Relaxed structures from a DFT study of interstitial O near the interface of amorphous Al2O3 on amorphous InGaZnO4

They can include metastable forms and reference structures, such as a clean host or a free molecule. Learned potentials proposed many of the starting structures, and made any amorphous part.

A periodic cell (Al52Ga20In20O159Zn20, charge -2), relaxed in r2SCAN:
271
Lattice="11 0 0 0 11 0 0 0 25.6374" pbc="T T T"
O 7.572 9.438 0.215
O 0.295 9.894 0.199
Ga 8.295 3.753 0.301
In 2.545 3.915 0.461
Zn 6.95 0.215 0.687
Zn 3.558 0.542 0.715
O 5.699 7.136 0.672
In 9.427 9.062 1.032
Ga 5.656 5.235 1.076
O 8.915 5.348 1.075
In 10.916 6.12 1.126
In 3.537 7.467 1.106
O 1.365 7.695 1.101
O 5.807 3.175 1.166
O 3.806 5.352 1.257
O 9.125 2.669 1.543
O 3.363 9.771 1.545
O 3.035 2.204 1.648
O 0.399 0.943 1.696
Zn 0.026 2.869 1.655
Zn 1.491 9.63 1.81
O 0.926 4.494 2.152
O 5.788 0.245 2.314
O 8.812 10.555 2.417
O 9.725 7.513 2.503
Ga 5.818 2.077 2.587
O 6.363 5.438 2.844
Zn 8.482 5.806 2.982
Ga 10.39 0.239 3.056
O 4.233 7.665 3.092
Ga 2.816 2.029 3.46
Zn 8.878 2.852 3.458
O 0.47 9.715 3.479
In 4.277 9.845 3.458
O 7.238 1.993 3.733
O 1.25 6.8 3.708
O 4.601 2.596 3.898
Ga 1.424 4.939 3.91
Ga 10.845 7.952 3.922
O 2.868 0.317 4.048
Zn 5.026 4.593 4.056
In 6.038 7.229 4.13
In 7.358 10.887 4.121
O 9.417 4.521 4.191
O 10.179 1.477 4.369
O 1.612 3.049 4.362
O 6.062 9.288 4.358
O 3.248 5.144 4.557
Zn 3.024 7.112 4.581
O 7.925 6.771 4.845
Zn 1.683 10.132 5.068
O 3.152 8.905 5.268
O 8.802 10.116 5.42
Ga 5.559 2.301 5.617
Zn 10.938 3.225 5.58
O 6.17 4.064 5.574
O 10.611 8.145 5.693
O 0.842 5.036 5.807
O 6.428 0.753 5.884
In 8.275 4.826 5.948
O 5.016 6.749 5.964
In 9.777 0.713 6.327
In 2.665 4.068 6.381
In 8.573 8.223 6.396
O 3.907 2.312 6.529
O 9.286 2.89 6.586
O 0.824 10.793 6.698
Zn 0.222 6.592 6.751
In 4.577 8.575 6.858
Zn 2.47 1.018 7.132
O 1.153 2.641 7.138
O 9.325 6.341 7.263
Zn 5.599 5.419 7.352
O 6.732 8.733 7.367
O 4.272 10.6 7.414
O 1.585 7.676 7.641
O 7.357 4.577 7.847
In 6.5 10.905 7.827
Ga 0.756 9.308 7.882
O 8.571 0.668 7.983
O 3.946 4.516 7.966
In 8.045 2.687 8.442
O 6.007 1.957 8.486
Ga 4.292 2.724 8.516
O 10.071 9.085 8.619
O 2.955 1.454 9.009
In 0.376 3.054 9.019
Zn 8.6 5.609 8.961
O 4.278 8.464 9.014
O 5.874 6.219 9.218
Ga 3.746 10.313 9.2
O 1.895 9.85 9.303
Zn 2.352 7.56 9.42
O 9.514 3.882 9.515
In 6.424 8.186 9.661
O 7.288 10.02 9.664
O 10.766 1.212 9.828
In 9.121 10.896 9.938
O 1.849 3.958 10.077
Zn 1.501 0.499 10.208
O 8.409 7.055 10.243
Ga 10.057 7.972 10.161
O 4.614 3.439 10.348
O 4.929 10.987 10.346
Ga 4.759 5.327 10.352
O 0.55 6.962 10.405
O 7.914 1.728 10.504
Zn 5.958 1.606 10.651
O 3.254 6.463 10.731
Ga 2.998 2.963 11.263
O 9.933 9.438 11.335
In 9.222 2.885 11.582
In 1.328 5.405 11.61
O 2.137 1.412 11.748
Ga 4.188 7.622 11.945
O 5.812 8.56 11.925
O 3.236 9.337 11.922
O 5.507 5.961 11.986
Zn 7.566 6.299 11.97
O 10.979 3.749 12.118
Zn 4.847 10.555 12.243
O 5.033 1.574 12.422
O 8.18 4.543 12.401
O 2.904 4.252 12.549
O 10.082 1.247 12.867
Ga 0.926 1.295 13.114
Ga 9.772 8.941 13.084
O 8.236 7.823 13.17
Zn 4.305 5.139 13.418
Ga 2.183 9.098 13.374
O 3.34 7.212 13.52
O 0.503 8.222 13.517
O 0.655 5.565 13.715
Ga 6.596 8.53 13.675
Ga 5.839 2.26 13.845
O 7.689 2.286 13.919
Al 0.025 3.965 13.87
O 6.169 10.284 14.009
O 1.44 10.756 13.972
Al 7.86 4.114 14.072
O 5.878 4.106 14.194
O 1.044 2.627 14.363
O 9.475 9.956 14.571
Al 0.616 6.927 14.743
In 9.239 1.097 14.811
O 9.537 3.829 14.847
O 7.585 5.605 15.057
O 3.034 9.18 15.107
O 5.728 7.627 15.161
Al 3.682 7.484 15.331
O 5.3 1.506 15.48
O 4.135 5.692 15.455
Al 6.151 10.953 15.633
Al 5.874 5.463 15.665
O 10.175 7.217 15.696
Al 1.907 10.422 15.691
O 1.983 6.758 15.799
O 3.066 3.391 15.918
Al 9.796 8.981 16.018
Al 1.397 2.518 16.135
O 7.796 0.287 16.225
Al 2.502 5.052 16.163
Al 8.591 6.518 16.201
O 2.236 0.983 16.342
O 8.167 8.299 16.396
O 0.421 9.662 16.418
O 10.541 1.862 16.454
Al 4.559 2.745 16.539
O 0.712 4.255 16.456
Al 9.869 3.568 16.692
O 5.5 9.767 16.763
O 5.743 4.052 16.863
Al 6.452 8.189 16.865
O 8.084 2.769 17.231
O 8.945 5.097 17.247
O 6.736 6.362 17.308
O 3.999 7.678 17.314
Al 7.299 4.277 17.646
O 2.706 10.134 17.722
Al 7.881 1.12 17.78
O 2.607 5.212 17.931
Al 4.199 9.324 17.859
O 4.247 1.896 18.023
O 1.526 2.512 18.143
Al 0.955 9.547 18.122
Al 2.595 1.009 18.203
Al 2.767 6.887 18.347
Al 1.12 4.304 18.501
O 10.277 3.457 18.557
O 1.374 7.913 18.578
O 10.195 9.063 18.643
O 6.467 0.509 18.667
Al 10.873 1.769 18.715
O 6.683 8.474 18.682
O 9.307 0.78 18.768
O 0.848 0.169 18.879
O 0.092 5.725 18.884
Al 7.183 6.777 19.111
Al 9.446 5.01 19.222
O 8.916 6.808 19.332
Al 10.682 7.403 19.288
O 7.457 4.692 19.352
Al 5.093 1.463 19.53
O 4.541 9.332 19.65
Al 9.476 10.283 19.689
Al 6.372 9.938 19.786
O 3.299 0.824 19.962
O 3.457 6.756 19.977
O 1.838 4.241 20.311
O 5.941 6.358 20.323
O 0.416 1.873 20.512
O 5.976 2.763 20.475
O 7.978 10.133 20.515
Al 4.85 7.735 20.748
Al 0.97 0.166 20.76
Al 6.149 4.594 20.77
O 5.569 0.309 20.909
O 2.027 9.697 20.858
O 9.754 4.683 20.956
Al 2.933 5.442 21.021
O 0.088 7.43 21.018
Al 3.726 10.386 20.995
O 10.417 10.371 21.131
Al 1.304 3.001 21.448
O 6.207 8.729 21.467
O 4.365 4.544 21.608
Al 6.59 1.621 21.832
Al 0.059 5.739 21.814
Al 1.648 8.128 21.776
O 3.629 8.273 22.015
Al 7.582 9.583 22.146
O 1.841 6.259 22.153
O 8.253 2.307 22.254
O 7.17 4.828 22.297
Al 8.849 4.166 22.388
O 2.688 2.436 22.482
O 1.019 0.406 22.576
O 0.456 3.969 22.629
O 3.865 10.904 22.785
Al 4.14 3.348 22.899
Al 10.604 10.209 22.902
O 6.982 0.066 23.024
O 9.046 9.045 23.004
O 5.604 2.375 23.127
O 9.782 5.904 23.098
Al 2.482 0.85 23.324
O 0.752 8.807 23.273
O 5.01 6.404 23.579
Al 4.142 7.881 23.639
Al 6.561 5.722 23.708
Al 9.263 7.426 23.759
Al 5.346 10.788 23.764
Al 8.697 1.699 23.879
O 9.992 0.513 24.191
O 9.305 3.519 24.188
O 7.565 7.122 24.194
Al 0.088 3.924 24.314
O 5.363 9.081 24.261
O 4.045 3.447 24.665
O 2.827 8.007 24.761
O 2.169 0.546 24.985
Al 5.703 2.612 25.02
Al 1.047 8.361 25.004
O 6.672 4.559 25.083
O 5.191 0.785 25.23
O 7.494 1.923 25.179
O 0.974 5.149 25.183
O 10.251 7.644 25.214
Al 6.552 8.175 25.222
O 0.597 2.574 25.32
Al 0.453 0.734 25.491

A periodic cell (Al52Ga20In20O159Zn20), relaxed in r2SCAN:
271
Lattice="11 0 0 0 11 0 0 0 25.6374" pbc="T T T"
O 7.58 9.48 0.22
O 0.284 9.916 0.236
Ga 8.301 3.768 0.315
In 2.573 3.955 0.49
Zn 6.957 0.256 0.677
Zn 3.556 0.543 0.682
O 5.702 7.189 0.657
Ga 5.694 5.304 1.079
O 8.958 5.347 1.101
In 3.573 7.511 1.093
O 1.387 7.719 1.136
In 9.417 9.087 1.055
O 5.85 3.233 1.17
In 10.945 6.144 1.174
O 3.839 5.386 1.316
O 3.086 2.211 1.632
O 9.099 2.675 1.594
Zn 0.004 2.895 1.642
O 3.354 9.806 1.585
O 0.415 0.971 1.735
Zn 1.476 9.646 1.837
O 0.935 4.482 2.182
O 5.832 0.294 2.339
O 8.803 10.611 2.442
O 9.661 7.55 2.546
Ga 5.813 2.124 2.572
O 6.39 5.559 2.865
Zn 8.443 5.833 2.969
Ga 10.376 0.302 3.083
O 4.287 7.693 3.103
Ga 2.853 2.035 3.43
Zn 8.871 2.889 3.497
O 0.414 9.733 3.493
In 4.284 9.874 3.483
O 1.077 6.725 3.727
O 7.18 2.099 3.81
O 4.604 2.687 3.885
Zn 4.986 4.697 3.967
Ga 1.348 4.877 3.978
Ga 10.76 7.988 3.98
O 2.922 0.362 4.123
In 7.385 10.927 4.112
O 9.37 4.562 4.246
O 1.631 3.006 4.348
Zn 2.892 7.125 4.333
In 6.024 7.322 4.312
O 6.046 9.385 4.431
O 10.111 1.479 4.468
O 3.211 5.183 4.583
O 7.928 6.88 4.991
Zn 1.623 10.22 5.026
O 2.971 8.857 5.156
O 8.78 10.062 5.444
Ga 5.712 2.432 5.505
O 6.173 4.241 5.526
Zn 0.147 2.946 5.662
O 10.67 8.125 5.786
O 6.577 0.893 5.916
O 0.858 4.903 5.905
In 8.306 4.976 5.962
O 5.014 6.844 6.128
In 2.797 4.063 6.413
In 9.766 0.558 6.457
O 4.144 2.353 6.593
In 8.673 8.236 6.567
O 0.795 10.757 6.688
Zn 0.298 6.523 6.759
O 9.723 2.652 7.005
In 3.852 8.316 6.992
Zn 2.745 0.921 7.149
O 1.505 2.521 7.183
Zn 5.662 5.399 7.326
O 9.409 6.297 7.383
O 4.162 10.414 7.359
O 1.735 7.66 7.625
In 6.366 10.815 7.642
O 7.015 8.784 7.711
O 7.431 4.433 7.782
Ga 0.772 9.275 7.83
O 8.44 0.423 8.108
O 4.021 4.529 8.067
In 8.1 2.562 8.5
O 6.089 1.896 8.63
Ga 4.419 2.709 8.556
O 10.078 9.037 8.605
In 0.242 3.047 8.799
Zn 8.528 5.524 9.017
O 3.344 1.202 9.128
O 4.198 8.349 9.096
O 5.939 6.124 9.222
O 1.905 9.798 9.218
Ga 3.917 10.253 9.307
O 10.937 1.123 9.536
O 9.437 3.828 9.642
In 6.313 8.155 9.592
Zn 2.216 7.703 9.653
O 5.864 10.38 9.764
O 1.673 3.941 9.985
In 9.354 10.915 9.955
Zn 1.648 0.494 10.105
Ga 9.966 7.911 10.132
Ga 4.648 5.268 10.194
O 8.288 7.083 10.217
O 4.529 3.413 10.379
O 0.463 6.945 10.414
Zn 6.144 1.297 10.525
O 8.091 1.514 10.562
O 3.175 6.347 10.709
Ga 2.855 3.036 11.162
O 9.74 9.374 11.304
O 3.526 10.228 11.271
In 1.172 5.325 11.599
O 2.891 8.956 11.602
O 2.08 1.48 11.662
In 9.197 2.84 11.715
Zn 7.506 6.249 11.937
O 5.441 5.87 11.953
Ga 4.206 7.346 11.967
O 5.715 8.5 12.039
O 5.291 1.3 12.224
O 10.95 3.673 12.265
Zn 5.214 10.401 12.347
O 8.132 4.529 12.397
O 2.811 4.235 12.539
O 10.099 1.056 12.779
Ga 0.921 1.255 13.032
Ga 9.728 8.936 13.104
O 8.228 7.759 13.167
Zn 4.355 4.833 13.399
Ga 2.17 9.012 13.38
O 3.242 7.343 13.504
O 0.451 8.227 13.488
Ga 5.952 2.075 13.709
O 0.583 5.595 13.669
O 7.795 2.2 13.786
Ga 6.63 8.41 13.784
O 1.556 10.724 13.868
O 5.891 3.88 14.064
Al 0.066 3.971 14.051
Al 7.789 4.076 14.065
O 6.286 10.193 14.075
O 0.982 2.487 14.352
O 9.471 9.925 14.608
Al 0.584 6.933 14.72
In 9.31 1.062 14.794
O 9.454 3.798 14.857
O 7.488 5.591 15.04
O 3.096 9.207 15.094
O 5.704 7.59 15.227
O 4.12 5.679 15.335
Al 3.645 7.486 15.332
O 5.327 1.454 15.376
Al 1.95 10.439 15.633
O 10.174 7.219 15.707
Al 6.195 10.932 15.678
O 3.078 3.389 15.837
Al 5.831 5.642 15.794
O 1.969 6.767 15.757
Al 1.412 2.511 16.093
O 0.678 4.257 16.114
Al 2.46 5.038 16.088
Al 8.589 6.502 16.134
Al 9.812 8.981 16.09
O 7.833 0.304 16.234
O 2.257 0.989 16.307
Al 4.596 2.748 16.426
O 8.149 8.277 16.355
O 0.469 9.673 16.36
O 10.538 1.861 16.491
Al 9.831 3.568 16.675
O 5.742 4.09 16.795
O 5.514 9.753 16.786
Al 6.481 8.213 16.931
O 8.923 5.117 17.219
O 8.074 2.788 17.251
O 6.685 6.383 17.342
O 3.97 7.658 17.299
Al 7.279 4.293 17.641
O 2.731 10.156 17.701
Al 7.899 1.136 17.789
O 4.298 1.917 17.936
O 2.536 5.204 17.862
Al 4.19 9.307 17.86
O 1.547 2.569 18.068
Al 0.987 9.583 18.071
Al 2.635 1.042 18.153
Al 2.733 6.871 18.336
O 10.324 3.504 18.509
O 10.178 9.092 18.535
Al 10.885 1.781 18.642
Al 1.156 4.3 18.631
O 1.372 7.947 18.553
O 6.481 0.517 18.652
O 6.718 8.487 18.712
O 0.869 0.199 18.832
O 9.321 0.805 18.771
O 0.119 5.745 18.881
Al 7.197 6.778 19.147
Al 9.46 5.041 19.208
O 7.458 4.738 19.342
O 8.938 6.834 19.312
Al 10.696 7.434 19.262
Al 5.116 1.502 19.482
O 4.545 9.342 19.643
Al 9.478 10.289 19.659
Al 6.376 9.958 19.799
O 3.333 0.882 19.899
O 3.449 6.744 19.953
O 1.87 4.243 20.344
O 5.94 6.384 20.346
O 0.445 1.911 20.451
O 5.989 2.795 20.457
O 7.991 10.153 20.512
Al 0.973 0.197 20.722
Al 6.149 4.619 20.791
Al 4.839 7.759 20.75
O 5.568 0.345 20.887
O 9.766 4.714 20.941
O 2.062 9.753 20.853
O 0.105 7.476 20.993
Al 3.752 10.465 20.959
Al 2.944 5.471 21.059
O 10.444 10.362 21.087
Al 1.294 2.999 21.477
O 6.199 8.769 21.465
O 4.374 4.569 21.631
Al 6.599 1.654 21.826
Al 0.053 5.785 21.81
Al 1.66 8.171 21.775
O 3.611 8.247 22.015
Al 7.587 9.609 22.145
O 1.821 6.28 22.158
O 8.266 2.341 22.255
O 7.186 4.856 22.301
Al 8.871 4.197 22.391
O 1 0.467 22.538
O 2.689 2.459 22.502
O 0.431 3.978 22.637
O 3.866 10.933 22.766
Al 4.142 3.37 22.917
Al 10.607 10.241 22.878
O 6.983 0.098 23.01
O 9.059 9.079 22.998
O 5.611 2.401 23.128
O 9.784 5.944 23.089
Al 2.469 0.857 23.312
O 0.764 8.853 23.277
O 5.023 6.435 23.598
Al 4.144 7.905 23.642
Al 6.579 5.76 23.71
Al 9.278 7.464 23.77
Al 5.348 10.828 23.75
Al 8.711 1.732 23.879
O 10.001 0.535 24.191
O 9.313 3.55 24.207
O 7.578 7.167 24.194
Al 0.1 3.943 24.333
O 5.36 9.121 24.255
O 4.062 3.484 24.683
O 2.829 8.042 24.773
O 2.152 0.538 24.972
Al 5.716 2.649 25.022
Al 1.046 8.392 25.017
O 6.698 4.61 25.095
O 5.199 0.816 25.231
O 7.505 1.955 25.182
O 0.991 5.159 25.215
O 10.266 7.665 25.234
Al 6.56 8.224 25.208
O 0.591 2.583 25.34
Al 0.447 0.749 25.505

A periodic cell (Al52Ga20In20O159Zn20), relaxed in r2SCAN:
271
Lattice="11 0 0 0 11 0 0 0 25.6374" pbc="T T T"
O 7.576 9.479 0.225
O 0.291 9.917 0.23
Ga 8.302 3.767 0.312
In 2.57 3.952 0.487
Zn 6.965 0.263 0.666
Zn 3.565 0.546 0.684
O 5.706 7.183 0.661
In 9.42 9.086 1.049
Ga 5.692 5.296 1.081
O 8.96 5.343 1.106
In 3.574 7.503 1.077
O 1.39 7.718 1.144
O 5.846 3.233 1.17
In 10.949 6.142 1.192
O 3.837 5.382 1.314
O 3.102 2.216 1.633
O 9.1 2.67 1.588
Zn 0.002 2.895 1.636
O 3.364 9.796 1.563
O 0.425 0.973 1.731
Zn 1.485 9.651 1.828
O 0.938 4.47 2.194
O 5.835 0.288 2.334
O 8.807 10.614 2.428
O 9.667 7.554 2.548
Ga 5.809 2.121 2.569
O 6.388 5.542 2.868
Zn 8.454 5.825 2.971
Ga 10.381 0.298 3.071
O 4.29 7.68 3.087
Ga 2.86 2.03 3.425
Zn 8.875 2.874 3.492
O 0.421 9.732 3.486
In 4.295 9.861 3.453
O 1.059 6.698 3.741
O 7.181 2.089 3.8
O 4.609 2.674 3.898
Zn 4.983 4.688 3.984
Ga 1.339 4.847 3.995
Ga 10.768 7.993 3.981
O 2.939 0.348 4.085
In 7.385 10.918 4.092
O 9.376 4.545 4.245
Zn 2.882 7.104 4.292
In 6.041 7.309 4.272
O 1.637 2.975 4.362
O 6.045 9.374 4.429
O 10.111 1.466 4.462
O 3.204 5.165 4.597
O 7.948 6.864 4.955
Zn 1.647 10.242 5.005
O 2.966 8.844 5.113
O 8.784 10.023 5.401
Ga 5.718 2.409 5.513
O 6.176 4.219 5.529
Zn 0.169 2.897 5.692
O 10.685 8.117 5.795
O 6.631 0.894 5.924
O 0.857 4.851 5.916
In 8.293 4.962 5.943
O 5.065 6.806 6.092
In 9.759 0.51 6.426
In 2.808 4.029 6.431
In 8.679 8.208 6.539
O 4.163 2.321 6.62
Zn 0.286 6.476 6.737
O 0.795 10.736 6.663
In 3.894 8.298 6.904
O 9.772 2.567 7.041
Zn 2.749 0.881 7.22
O 1.536 2.477 7.211
Zn 5.67 5.364 7.328
O 4.197 10.4 7.317
O 9.399 6.274 7.364
O 1.751 7.599 7.553
In 6.37 10.793 7.632
O 7.049 8.772 7.696
Ga 0.79 9.218 7.749
O 7.454 4.384 7.767
O 8.457 0.373 8.101
O 4.036 4.498 8.083
In 8.111 2.513 8.482
O 6.105 1.845 8.642
Ga 4.432 2.662 8.582
O 10.124 9.013 8.593
In 0.281 2.936 8.851
Zn 8.556 5.468 9.007
O 4.26 8.264 8.968
O 1.993 9.736 9.1
O 3.377 1.12 9.198
O 5.982 6.063 9.229
Ga 3.935 10.16 9.259
Zn 2.241 7.641 9.531
O 9.449 3.755 9.628
In 6.357 8.101 9.552
O 0.027 1.036 9.66
O 5.833 10.314 9.768
In 9.385 10.87 9.928
O 1.725 3.896 9.973
Ga 9.998 7.878 10.108
Ga 4.659 5.255 10.208
O 8.328 7.04 10.2
Zn 1.669 0.266 10.305
O 0.496 6.901 10.342
O 4.557 3.394 10.39
Zn 6.15 1.217 10.526
O 8.098 1.442 10.563
O 3.218 6.432 10.704
Ga 2.882 2.984 11.162
O 9.755 9.335 11.288
O 3.661 9.533 11.285
In 1.227 5.333 11.553
O 2.231 9.593 11.632
In 9.176 2.807 11.697
O 2.186 1.422 11.758
O 5.445 5.882 11.949
Zn 7.524 6.245 11.932
Ga 4.303 7.429 11.914
O 5.894 8.471 12.013
O 5.29 1.212 12.228
O 10.944 3.698 12.153
O 8.139 4.513 12.391
Zn 5.221 10.325 12.358
O 2.845 4.261 12.482
O 10.138 1.133 12.817
Ga 0.962 1.317 13.106
Ga 9.737 8.915 13.086
O 8.28 7.707 13.203
Zn 4.381 4.83 13.379
O 3.314 7.613 13.408
Ga 2.101 9.15 13.442
O 0.444 8.241 13.508
O 0.601 5.592 13.647
Ga 5.96 2.032 13.697
O 7.806 2.195 13.808
Ga 6.702 8.411 13.814
Al 10.989 3.992 13.9
O 5.887 3.835 14.007
O 1.413 10.807 14.05
Al 7.768 4.075 14.062
O 6.296 10.185 14.092
O 1.013 2.647 14.354
O 9.438 9.917 14.573
Al 0.57 6.93 14.7
In 9.319 1.045 14.806
O 9.47 3.884 14.84
O 7.444 5.599 15.031
O 3.047 9.271 15.149
O 5.708 7.636 15.238
O 4.125 5.738 15.254
Al 3.651 7.562 15.286
O 5.326 1.458 15.383
O 1.988 6.793 15.682
O 10.167 7.216 15.693
Al 6.198 10.941 15.691
O 3.076 3.437 15.848
Al 5.809 5.705 15.819
Al 1.912 10.48 15.757
Al 9.794 8.982 16.049
Al 1.391 2.568 16.117
Al 2.484 5.088 16.091
Al 8.581 6.498 16.109
O 7.841 0.287 16.25
O 2.254 1.057 16.345
O 8.143 8.276 16.348
O 10.528 1.897 16.425
Al 4.585 2.763 16.424
O 0.695 4.3 16.371
O 0.403 9.702 16.428
Al 9.829 3.591 16.675
O 5.721 4.126 16.773
O 5.504 9.78 16.806
Al 6.478 8.244 16.952
O 8.046 2.791 17.216
O 8.889 5.128 17.209
O 3.96 7.696 17.286
O 6.653 6.415 17.353
Al 7.261 4.294 17.631
O 2.685 10.184 17.7
Al 7.901 1.148 17.793
O 4.293 1.951 17.949
O 2.589 5.263 17.86
Al 4.16 9.345 17.855
O 1.52 2.577 18.124
Al 0.937 9.595 18.136
Al 2.62 1.086 18.184
Al 2.75 6.916 18.354
O 10.262 3.498 18.524
Al 1.125 4.355 18.496
O 1.366 7.956 18.567
O 10.171 9.098 18.629
O 6.479 0.538 18.657
Al 10.879 1.817 18.737
O 6.731 8.512 18.726
O 9.319 0.828 18.786
O 0.082 5.763 18.846
O 0.849 0.22 18.884
Al 9.442 5.042 19.221
Al 7.187 6.793 19.152
O 7.436 4.738 19.334
O 8.919 6.83 19.341
Al 10.675 7.436 19.285
Al 5.114 1.517 19.489
O 4.537 9.362 19.636
Al 9.468 10.32 19.697
Al 6.371 9.979 19.805
O 3.333 0.893 19.908
O 3.457 6.78 19.966
O 1.839 4.293 20.3
O 5.938 6.398 20.354
O 0.424 1.924 20.515
O 5.985 2.804 20.465
O 7.976 10.192 20.534
Al 0.958 0.207 20.769
Al 6.14 4.629 20.787
Al 4.841 7.777 20.758
O 5.561 0.356 20.893
O 2.048 9.762 20.86
O 9.766 4.715 20.951
Al 2.934 5.485 21.036
O 0.104 7.467 21.008
Al 3.744 10.47 20.969
O 10.422 10.389 21.131
Al 1.309 3.055 21.453
O 6.195 8.784 21.47
O 4.363 4.579 21.616
Al 6.595 1.661 21.829
Al 0.064 5.782 21.823
Al 1.657 8.175 21.782
O 3.616 8.284 22.019
O 1.84 6.297 22.164
Al 7.582 9.621 22.157
O 8.261 2.347 22.257
O 7.179 4.863 22.3
Al 8.86 4.204 22.392
O 2.687 2.472 22.485
O 1.004 0.448 22.58
O 0.465 4.014 22.643
O 3.864 10.95 22.774
Al 4.138 3.384 22.909
Al 10.601 10.239 22.909
O 6.978 0.108 23.023
O 9.049 9.081 23.016
O 5.608 2.417 23.128
O 9.786 5.943 23.099
Al 2.473 0.881 23.321
O 0.752 8.84 23.285
O 5.019 6.441 23.595
Al 4.141 7.912 23.64
Al 6.574 5.764 23.71
Al 9.277 7.462 23.776
Al 5.343 10.831 23.756
Al 8.71 1.737 23.878
O 9.993 0.539 24.209
O 9.319 3.553 24.202
O 7.575 7.165 24.199
Al 0.102 3.959 24.331
O 5.356 9.124 24.263
O 4.055 3.489 24.677
O 2.824 8.036 24.769
O 2.163 0.56 24.983
Al 5.713 2.658 25.017
Al 1.044 8.383 25.02
O 6.694 4.61 25.094
O 5.203 0.824 25.233
O 7.504 1.966 25.181
O 0.989 5.169 25.229
O 10.263 7.661 25.244
Al 6.558 8.223 25.21
O 0.594 2.594 25.336
Al 0.452 0.755 25.502
